Relaxed point defects in NaCaLa4As6Pt6 (R-3)

Each is one defect in a periodic cell, named by the atoms that it adds and removes. Nearby atoms may have rearranged, and its site needn't be the most stable one. Unless it was free, the lattice is the bulk crystal's, which may come from another functional.

One La vacancy (As18Ca3La11Na3Pt18), relaxed in PBEsol:
53
Lattice="0 4.2677 -8.2304 0 -8.5354 -8.2304 -11.0878 2.1339 8.2304" pbc="T T T"
La -0.03 -4.23 -12.277
La -3.654 -2.148 -12.274
As -1.243 -6.399 -10.282
As -4.927 -4.265 -10.341
Pt -6.209 -2.131 -10.322
Pt -2.454 -4.243 -10.245
Pt -2.401 -0.126 -10.214
As -1.24 -2.259 -9.552
Na -0.016 -8.489 -8.243
La -7.388 -4.25 -8.207
Na -3.968 -2.143 -8.241
La -3.688 2.118 -8.22
Pt -1.19 -2.208 -6.969
As -2.423 -4.203 -6.158
As -6.171 -2.14 -6.154
As -2.426 -0.126 -6.17
As -9.933 0.045 -6.179
Pt -4.902 0.013 -6.195
As -6.162 2.142 -6.238
Pt -1.255 2.056 -6.175
As -2.422 4.231 -6.203
Pt -4.899 -4.289 -6.129
Pt -8.636 -2.044 -6.097
Pt -1.29 -6.365 -6.047
La -3.69 -2.129 -4.187
Ca -7.415 -4.259 -4.11
La -7.401 0.017 -4.085
La -0.025 0.026 -4.098
Ca -11.086 2.123 -4.121
Ca -3.713 2.123 -4.142
As -1.25 -2.17 -2.187
Pt -9.837 4.259 -2.187
As -4.912 -4.287 -2.126
Pt -9.861 -4.248 -2.11
As -8.657 -2.094 -2.096
As -4.945 -0.01 -2.106
Pt -2.481 -0.003 -2.099
As -8.617 2.095 -2.051
Pt -6.146 2.142 -2.056
As -8.665 -6.393 -2.036
Pt -6.185 -2.169 -2.046
Pt -9.969 0.01 -1.988
La -7.482 -4.236 -0.049
Na -7.412 -0.009 0.001
La -3.683 2.12 -0.012
La -10.968 2.37 -0.045
As -9.929 -0.039 2.009
As -6.201 2.135 2.016
Pt -8.656 -2.12 2.091
Pt -4.901 0.021 2.084
Pt -8.692 2.104 2.106
As -9.839 4.343 2.082
La -7.402 -0.027 4.05
